Relaxed structures from a DFT study of Al on C's site at the coherent twin boundary on (111) in SiC (F-43m)

They can include metastable forms and reference structures, such as a clean host or a free molecule. Learned potentials proposed many of the starting structures, and made any amorphous part.

A guest at one site (AlC167Si168, charge -1), relaxed in r2SCAN:
336
Lattice="9.2414 -5.3355 0 0 10.671 0 0 0 35.2273" pbc="T T T"
C 4.613 -2.662 1.852
C 7.699 -2.667 1.854
C 0.001 0.001 1.855
C 3.082 0.003 1.854
C 6.161 0.001 1.864
C 1.543 2.669 1.854
C 4.63 2.673 1.852
C 7.703 2.666 1.854
C 0.001 5.326 1.852
C 3.081 5.336 1.864
C 6.16 5.338 1.854
C 1.54 8.002 1.854
Si 6.151 -3.55 2.478
Si 1.543 -0.89 2.485
Si 4.618 -0.887 2.496
Si 7.702 -0.892 2.496
Si 0.001 1.781 2.485
Si 3.092 1.785 2.478
Si 6.165 1.781 2.496
Si 1.541 4.443 2.496
Si 4.625 4.449 2.496
Si 7.7 4.446 2.485
Si 0.001 7.102 2.478
Si 3.078 7.117 2.496
C 6.14 -3.544 4.345
C 3.102 1.792 4.345
C 0 7.09 4.344
C 1.542 -0.889 4.359
C 4.616 -0.884 4.378
C 7.7 -0.895 4.378
C 0.001 1.781 4.359
C 6.168 1.781 4.378
C 1.542 4.441 4.378
C 7.7 4.446 4.359
C 4.626 4.451 4.378
C 3.075 7.117 4.378
Si 7.676 -4.431 4.964
Si 3.075 -1.774 5.014
Si 6.154 -1.777 5.008
Si 1.566 0.905 4.964
Si 4.626 0.896 5.008
Si 7.705 0.883 5.008
Si 0 3.55 5.014
Si 3.088 3.559 5.008
Si 6.168 3.561 5.014
Si 1.538 6.219 5.008
Si 4.617 6.231 5.008
Si 0.001 8.864 4.964
C 7.649 -4.415 6.81
C 1.593 0.92 6.81
C 0 8.832 6.81
C 3.071 -1.772 6.903
C 6.151 -1.775 6.892
C 4.629 0.898 6.892
C 7.704 0.879 6.892
C 0 3.547 6.903
C 3.091 3.561 6.892
C 6.171 3.563 6.903
C 1.538 6.215 6.892
C 4.613 6.233 6.892
Si 0 0.001 7.237
Si 4.613 -2.662 7.539
Si 7.687 -2.67 7.534
Si 3.085 0.014 7.534
Si 6.161 0.001 7.537
Si 1.555 2.666 7.534
Si 4.629 2.673 7.539
Si 7.711 2.658 7.534
Si 0 5.327 7.539
Si 3.081 5.336 7.537
Si 6.157 5.35 7.534
Si 1.531 7.993 7.534
C 4.608 -2.66 9.434
C 7.646 -2.588 9.429
Al 0 0.001 9.446
C 3.177 0.009 9.429
C 6.161 0.001 9.432
C 7.66 2.581 9.429
C 1.595 2.748 9.429
C 4.634 2.676 9.434
C 0 5.322 9.434
C 3.08 5.336 9.432
C 6.064 5.344 9.429
C 1.582 7.917 9.429
Si 3.068 -1.77 10.055
Si 6.128 -1.747 10.061
Si 7.691 0.845 10.061
Si 4.664 0.904 10.061
Si 0 3.543 10.055
Si 3.114 3.589 10.061
Si 6.174 3.565 10.055
Si 1.55 6.181 10.061
Si 4.577 6.239 10.061
Si 7.464 -4.309 10.175
Si 1.777 1.027 10.175
Si 0 8.62 10.175
C 3.072 -1.773 11.953
C 6.146 -1.772 11.964
C 4.632 0.9 11.964
C 7.703 0.875 11.964
C 0 3.548 11.953
C 3.095 3.563 11.964
C 6.169 3.562 11.953
C 1.537 6.21 11.964
C 4.609 6.235 11.964
C 7.65 -4.416 12.055
C 1.591 0.919 12.055
C 0 8.835 12.055
Si 6.13 -3.538 12.63
Si 1.539 -0.888 12.594
Si 4.613 -0.88 12.584
Si 7.697 -0.899 12.584
Si 0 1.778 12.594
Si 3.111 1.797 12.63
Si 6.172 1.781 12.584
Si 1.544 4.436 12.584
Si 7.702 4.447 12.594
Si 4.628 4.456 12.584
Si 0 7.079 12.63
Si 3.069 7.117 12.584
C 6.138 -3.543 14.515
C 1.541 -0.889 14.492
C 4.615 -0.884 14.481
C 7.7 -0.896 14.481
C -0.001 1.781 14.492
C 3.103 1.792 14.515
C 6.167 1.782 14.481
C 1.541 4.44 14.481
C 7.699 4.446 14.492
C 4.626 4.451 14.481
C -0.001 7.088 14.515
C 3.073 7.117 14.481
Si 4.606 -2.659 15.117
Si 7.696 -2.669 15.11
Si -0.001 0.001 15.105
Si 3.081 0.005 15.11
Si 6.16 0.001 15.098
Si 1.544 2.666 15.11
Si 4.634 2.676 15.117
Si 7.705 2.665 15.11
Si -0.001 5.32 15.117
Si 3.08 5.336 15.098
Si 6.16 5.341 15.11
Si 1.536 8.001 15.11
C 4.612 -2.662 17.006
C 7.699 -2.667 17.002
C -0.001 0 17
C 3.08 0.001 17.002
C 6.16 0 16.993
C 1.541 2.668 17.002
C 4.628 2.673 17.006
C 7.701 2.667 17.002
C -0.001 5.326 17.006
C 3.08 5.336 16.993
C 6.16 5.337 17.002
C 1.539 8.003 17.002
Si 7.7 -4.446 17.62
Si 3.076 -1.776 17.625
Si 6.158 -1.777 17.618
Si 1.539 0.89 17.62
Si 4.622 0.891 17.618
Si 7.701 0.887 17.618
Si -0.001 3.553 17.625
Si 3.082 3.558 17.618
Si 6.164 3.56 17.625
Si 1.539 6.223 17.618
Si 4.618 6.227 17.618
Si -0.001 8.893 17.62
C 7.7 -4.446 19.511
C 3.078 -1.777 19.514
C 6.159 -1.777 19.509
C 1.539 0.89 19.511
C 4.621 0.89 19.509
C 7.7 0.888 19.509
C -0.001 3.555 19.514
C 3.08 3.558 19.509
C 6.162 3.558 19.514
C 1.54 6.224 19.509
C 4.619 6.225 19.509
C -0.001 8.893 19.511
Si 6.16 -3.556 20.13
Si 1.538 -0.888 20.133
Si 4.619 -0.888 20.132
Si 7.7 -0.89 20.132
Si -0.001 1.778 20.133
Si 3.08 1.779 20.13
Si 6.161 1.779 20.132
Si 1.54 4.446 20.132
Si 4.62 4.447 20.132
Si 7.701 4.447 20.133
Si -0.001 7.114 20.13
Si 3.079 7.114 20.132
C 6.16 -3.557 22.019
C 1.539 -0.889 22.022
C 4.62 -0.889 22.02
C 7.7 -0.889 22.02
C -0.001 1.778 22.022
C 3.08 1.779 22.019
C 6.16 1.779 22.02
C 1.54 4.446 22.02
C 4.62 4.447 22.02
C 7.701 4.447 22.022
C -0.001 7.114 22.019
C 3.079 7.114 22.02
Si 4.62 -2.667 22.642
Si 7.7 -2.668 22.642
Si -0.001 0 22.644
Si 3.08 0 22.642
Si 6.16 0 22.643
Si 1.54 2.668 22.642
Si 4.62 2.668 22.642
Si 7.701 2.668 22.642
Si -0.001 5.336 22.642
Si 3.08 5.336 22.643
Si 6.16 5.336 22.642
Si 1.539 8.003 22.642
C 4.62 -2.667 24.528
C 7.7 -2.668 24.529
C -0.001 0 24.53
C 3.08 0 24.529
C 6.16 0 24.529
C 1.54 2.668 24.529
C 4.62 2.668 24.528
C 7.701 2.668 24.529
C -0.001 5.336 24.528
C 3.08 5.336 24.529
C 6.16 5.336 24.529
C 1.54 8.003 24.529
Si 7.7 -4.446 25.158
Si 3.08 -1.778 25.158
Si 6.16 -1.778 25.158
Si 1.54 0.89 25.158
Si 4.62 0.89 25.158
Si 7.701 0.889 25.158
Si -0.001 3.557 25.158
Si 3.08 3.557 25.158
Si 6.16 3.557 25.158
Si 1.54 6.225 25.158
Si 4.62 6.225 25.158
Si -0.001 8.893 25.158
C 7.701 -4.446 27.048
C 3.08 -1.778 27.048
C 6.161 -1.778 27.048
C 1.54 0.89 27.048
C 4.62 0.89 27.048
C 7.701 0.889 27.048
C 0 3.557 27.048
C 3.08 3.557 27.048
C 6.161 3.557 27.048
C 1.54 6.225 27.048
C 4.62 6.225 27.048
C 0 8.893 27.048
Si 4.62 -2.667 27.672
Si 7.701 -2.667 27.672
Si 0 0 27.672
Si 3.08 0 27.672
Si 6.161 0 27.672
Si 1.54 2.668 27.672
Si 4.621 2.668 27.672
Si 7.701 2.668 27.672
Si 0 5.336 27.672
Si 3.08 5.336 27.672
Si 6.161 5.336 27.672
Si 1.54 8.003 27.672
C 4.621 -2.667 29.555
C 7.701 -2.667 29.555
C 0 0 29.554
C 3.08 0.001 29.555
C 6.161 0 29.555
C 1.54 2.668 29.555
C 4.621 2.668 29.555
C 7.701 2.668 29.555
C 0 5.336 29.555
C 3.08 5.336 29.555
C 6.161 5.336 29.555
C 1.54 8.003 29.555
Si 6.161 -3.557 30.184
Si 1.54 -0.889 30.183
Si 4.621 -0.889 30.183
Si 7.701 -0.889 30.183
Si 0 1.779 30.183
Si 3.081 1.779 30.184
Si 6.161 1.779 30.183
Si 1.54 4.447 30.183
Si 4.621 4.447 30.183
Si 7.701 4.447 30.183
Si 0 7.114 30.184
Si 3.08 7.114 30.183
C 6.161 -3.556 32.065
C 1.54 -0.888 32.063
C 4.621 -0.888 32.064
C 7.701 -0.889 32.064
C 0 1.778 32.063
C 3.081 1.779 32.065
C 6.162 1.779 32.064
C 1.541 4.446 32.064
C 4.621 4.447 32.064
C 7.702 4.447 32.063
C 0 7.114 32.065
C 3.08 7.114 32.064
Si 7.701 -4.446 32.694
Si 3.08 -1.777 32.693
Si 6.161 -1.777 32.695
Si 1.541 0.89 32.694
Si 4.622 0.89 32.695
Si 7.701 0.889 32.695
Si 0 3.556 32.693
Si 3.081 3.558 32.695
Si 6.162 3.558 32.693
Si 1.541 6.224 32.695
Si 4.62 6.225 32.695
Si 0 8.893 32.694
C 7.701 -4.445 34.573
C 3.079 -1.777 34.571
C 6.16 -1.777 34.575
C 1.541 0.89 34.573
C 4.623 0.891 34.575
C 7.702 0.888 34.575
C 0 3.555 34.571
C 3.082 3.558 34.575
C 6.163 3.559 34.571
C 1.541 6.224 34.575
C 4.62 6.226 34.575
C 0 8.893 34.573
Si 4.617 -2.665 35.204
Si 7.701 -2.667 35.204
Si 0 0.001 35.204
Si 3.082 0.001 35.204
Si 6.161 0.001 35.21
Si 1.542 2.669 35.204
Si 4.625 2.671 35.204
Si 7.702 2.668 35.204
Si 0 5.331 35.204
Si 3.081 5.336 35.21
Si 6.161 5.337 35.204
Si 1.541 8.003 35.204

A guest at one site (AlC167Si168, charge -1), relaxed in r2SCAN:
336
Lattice="9.2414 -5.3355 0 0 10.671 0 0 0 35.2273" pbc="T T T"
C 7.679 -2.654 1.828
C 3.083 -0.001 1.847
C 1.54 2.671 1.847
C 4.643 2.681 1.828
C 9.239 5.335 1.847
C 1.54 7.978 1.828
C 4.615 -2.666 1.863
C 6.157 0.004 1.863
C 9.24 -0.005 1.863
C 7.706 2.67 1.863
C 3.082 5.331 1.863
C 6.165 5.34 1.863
Si 6.158 -3.551 2.495
Si 9.213 -3.54 2.45
Si 4.617 -0.886 2.5
Si 7.695 -0.888 2.495
Si 3.109 1.795 2.45
Si 6.164 1.784 2.495
Si 1.54 4.442 2.5
Si 4.627 4.447 2.495
Si 7.705 4.449 2.5
Si 0.003 7.109 2.495
Si 3.077 7.109 2.495
Si 1.54 9.75 2.45
C 9.183 -3.523 4.296
C 3.139 1.813 4.296
C 1.54 9.715 4.296
C 6.156 -3.552 4.38
C 4.617 -0.887 4.389
C 7.694 -0.886 4.38
C 6.166 1.784 4.38
C 1.54 4.443 4.389
C 4.627 4.449 4.38
C 7.705 4.449 4.389
C 0.001 7.108 4.38
C 3.079 7.107 4.38
Si 1.54 0.89 4.696
Si 7.697 -4.442 5.018
Si 6.16 -1.778 5.023
Si 9.236 -1.776 5.018
Si 4.625 0.894 5.018
Si 7.701 0.89 5.016
Si 3.086 3.559 5.018
Si 6.161 3.558 5.023
Si 1.54 6.225 5.023
Si 4.621 6.225 5.016
Si 0.001 8.887 5.018
Si 3.08 8.887 5.018
C 6.167 -1.782 6.914
C 9.19 -1.696 6.91
Al 1.54 0.89 6.876
C 4.718 0.893 6.91
C 7.701 0.89 6.901
C 9.196 3.472 6.91
C 3.132 3.64 6.91
C 6.155 3.554 6.914
C 1.54 6.232 6.914
C 4.621 6.225 6.901
C 7.604 6.228 6.91
C 3.126 8.807 6.91
Si 7.705 -2.669 7.55
Si 6.205 -0.005 7.54
Si 9.224 0.041 7.54
Si 7.675 2.633 7.54
Si 4.618 2.666 7.55
Si 6.117 5.331 7.54
Si 3.098 5.376 7.54
Si 1.54 8.008 7.55
Si 4.647 7.968 7.54
Si 3.311 -0.132 7.637
Si 1.541 2.934 7.637
Si 9.011 5.203 7.637
C 6.174 -0.003 9.447
C 9.239 0.013 9.447
C 7.692 2.659 9.447
C 3.084 5.349 9.447
C 6.149 5.332 9.447
C 4.63 7.995 9.447
C 7.71 -2.672 9.455
C 3.131 -0.029 9.522
C 1.541 2.726 9.522
C 4.613 2.664 9.455
C 9.191 5.307 9.522
C 1.54 8.013 9.455
Si 1.54 0.89 10.035
Si 6.166 -1.781 10.068
Si 9.236 -1.758 10.097
Si 4.641 0.885 10.097
Si 7.701 0.89 10.075
Si 9.228 3.542 10.097
Si 3.087 3.577 10.097
Si 6.156 3.555 10.068
Si 1.54 6.231 10.068
Si 4.621 6.225 10.075
Si 7.681 6.221 10.097
Si 3.095 8.878 10.097
C 7.69 -4.44 11.984
C 6.159 -1.777 11.966
C 9.231 -1.771 11.984
C 1.541 0.89 11.954
C 4.632 0.895 11.984
C 7.702 0.89 11.971
C 3.091 3.564 11.984
C 6.163 3.559 11.966
C 1.541 6.223 11.966
C 4.621 6.225 11.971
C 0 8.88 11.984
C 3.082 8.88 11.984
Si 6.156 -3.552 12.597
Si 1.541 -0.889 12.586
Si 4.621 -0.889 12.591
Si 7.695 -0.887 12.597
Si 0 1.779 12.586
Si 3.081 1.779 12.586
Si 6.166 1.783 12.597
Si 1.541 4.447 12.591
Si 4.627 4.449 12.597
Si 7.702 4.447 12.591
Si 0.002 7.108 12.597
Si 3.08 7.108 12.597
C 6.158 -3.554 14.487
C 1.541 -0.888 14.481
C 4.621 -0.889 14.484
C 7.698 -0.887 14.487
C 0.001 1.779 14.481
C 3.081 1.779 14.481
C 6.164 1.781 14.487
C 1.541 4.447 14.484
C 4.625 4.448 14.487
C 7.701 4.447 14.484
C 0.001 7.111 14.487
C 3.08 7.111 14.487
Si 4.619 -2.667 15.106
Si 7.701 -2.667 15.103
Si 0.001 0.001 15.101
Si 3.08 0.001 15.101
Si 6.16 0.002 15.106
Si 1.541 2.667 15.101
Si 4.621 2.668 15.103
Si 7.703 2.669 15.106
Si 0 5.334 15.106
Si 3.081 5.334 15.106
Si 6.162 5.337 15.106
Si 1.541 8.003 15.103
C 4.62 -2.667 16.996
C 7.702 -2.667 16.994
C 0 0.001 16.993
C 3.081 0.001 16.993
C 6.16 0.001 16.996
C 1.541 2.668 16.993
C 4.621 2.668 16.994
C 7.702 2.669 16.996
C 0 5.335 16.996
C 3.081 5.335 16.996
C 6.162 5.337 16.996
C 1.541 8.004 16.994
Si 7.702 -4.446 17.616
Si 3.08 -1.777 17.616
Si 6.161 -1.778 17.615
Si 1.54 0.89 17.614
Si 4.62 0.89 17.616
Si 7.701 0.89 17.616
Si 0 3.557 17.616
Si 3.081 3.557 17.616
Si 6.161 3.558 17.615
Si 1.54 6.225 17.615
Si 4.621 6.225 17.616
Si 0.001 8.894 17.616
C 7.702 -4.446 19.504
C 3.08 -1.778 19.504
C 6.161 -1.778 19.504
C 1.54 0.89 19.504
C 4.621 0.89 19.504
C 7.701 0.89 19.505
C 0 3.557 19.504
C 3.081 3.557 19.504
C 6.161 3.558 19.504
C 1.54 6.226 19.504
C 4.621 6.225 19.505
C 0 8.893 19.504
Si 6.161 -3.556 20.127
Si 1.54 -0.888 20.127
Si 4.621 -0.889 20.127
Si 7.701 -0.889 20.127
Si 0 1.779 20.127
Si 3.08 1.779 20.127
Si 6.161 1.779 20.127
Si 1.54 4.447 20.127
Si 4.621 4.447 20.127
Si 7.701 4.447 20.127
Si 0 7.115 20.127
Si 3.081 7.115 20.127
C 6.161 -3.556 22.014
C 1.54 -0.888 22.014
C 4.621 -0.889 22.014
C 7.701 -0.889 22.014
C 0 1.779 22.014
C 3.08 1.779 22.014
C 6.161 1.779 22.014
C 1.54 4.447 22.014
C 4.621 4.447 22.014
C 7.701 4.447 22.014
C 0 7.115 22.014
C 3.08 7.115 22.014
Si 4.621 -2.667 22.638
Si 7.701 -2.667 22.638
Si 0 0.001 22.638
Si 3.08 0.001 22.638
Si 6.161 0.001 22.638
Si 1.54 2.668 22.638
Si 4.621 2.668 22.638
Si 7.701 2.668 22.638
Si 0 5.336 22.638
Si 3.08 5.336 22.638
Si 6.161 5.336 22.638
Si 1.54 8.004 22.638
C 4.621 -2.667 24.522
C 7.701 -2.667 24.522
C 0 0.001 24.522
C 3.08 0.001 24.522
C 6.161 0.001 24.522
C 1.54 2.669 24.522
C 4.621 2.668 24.522
C 7.701 2.668 24.522
C 0 5.336 24.522
C 3.08 5.336 24.522
C 6.161 5.336 24.522
C 1.54 8.004 24.522
Si 7.701 -4.446 25.153
Si 3.08 -1.778 25.153
Si 6.161 -1.778 25.153
Si 1.54 0.89 25.153
Si 4.621 0.89 25.153
Si 7.701 0.89 25.153
Si 0 3.558 25.153
Si 3.08 3.558 25.153
Si 6.161 3.558 25.153
Si 1.54 6.225 25.153
Si 4.62 6.225 25.153
Si 0 8.893 25.153
C 7.701 -4.445 27.042
C 3.08 -1.778 27.042
C 6.16 -1.778 27.042
C 1.54 0.89 27.041
C 4.62 0.89 27.042
C 7.701 0.89 27.042
C 0 3.558 27.042
C 3.08 3.558 27.042
C 6.161 3.558 27.042
C 1.54 6.225 27.042
C 4.62 6.225 27.041
C 0 8.893 27.042
Si 4.62 -2.667 27.668
Si 7.701 -2.667 27.669
Si 0 0.001 27.668
Si 3.08 0.001 27.668
Si 6.161 0.001 27.668
Si 1.54 2.668 27.667
Si 4.621 2.669 27.669
Si 7.701 2.668 27.668
Si 0 5.336 27.668
Si 3.08 5.336 27.668
Si 6.161 5.336 27.668
Si 1.54 8.004 27.669
C 4.62 -2.667 29.549
C 7.7 -2.667 29.55
C 0 0.001 29.548
C 3.08 0.001 29.548
C 6.16 0.001 29.549
C 1.54 2.668 29.548
C 4.621 2.669 29.55
C 7.701 2.668 29.549
C -0.001 5.336 29.549
C 3.08 5.336 29.549
C 6.161 5.337 29.549
C 1.54 8.003 29.55
Si 6.16 -3.556 30.18
Si 1.54 -0.889 30.179
Si 4.619 -0.888 30.178
Si 7.7 -0.888 30.18
Si 0 1.779 30.179
Si 3.08 1.779 30.179
Si 6.161 1.779 30.18
Si 1.54 4.446 30.178
Si 4.621 4.447 30.18
Si 7.702 4.447 30.178
Si -0.001 7.114 30.18
Si 3.08 7.114 30.18
C 6.159 -3.556 32.06
C 1.54 -0.889 32.059
C 4.618 -0.887 32.055
C 7.699 -0.888 32.06
C -0.001 1.779 32.059
C 3.08 1.779 32.059
C 6.162 1.78 32.06
C 1.54 4.444 32.055
C 4.622 4.448 32.06
C 7.703 4.448 32.055
C 0 7.113 32.06
C 3.08 7.113 32.06
Si 7.7 -4.445 32.689
Si 3.08 -1.779 32.689
Si 6.156 -1.775 32.689
Si 9.24 -1.777 32.689
Si 1.54 0.89 32.69
Si 4.621 0.89 32.689
Si 7.701 0.89 32.695
Si 3.081 3.558 32.689
Si 6.165 3.56 32.689
Si 1.54 6.22 32.689
Si 4.62 6.225 32.695
Si 0 8.892 32.689
C 7.699 -4.444 34.567
C 6.152 -1.773 34.564
C 9.239 -1.778 34.567
C 1.54 0.89 34.569
C 4.622 0.892 34.567
C 7.701 0.89 34.576
C 3.083 3.558 34.567
C 6.169 3.563 34.564
C 1.54 6.215 34.564
C 4.62 6.225 34.576
C 0.001 8.891 34.567
C 3.079 8.891 34.567
Si 4.617 -2.666 35.208
Si 7.69 -2.661 35.19
Si 3.082 -0.001 35.199
Si 6.158 0.002 35.208
Si 1.54 2.671 35.199
Si 4.632 2.675 35.19
Si 7.704 2.67 35.208
Si 0 5.333 35.208
Si 3.08 5.333 35.208
Si 6.164 5.338 35.208
Si 9.239 5.335 35.199
Si 1.54 7.991 35.19
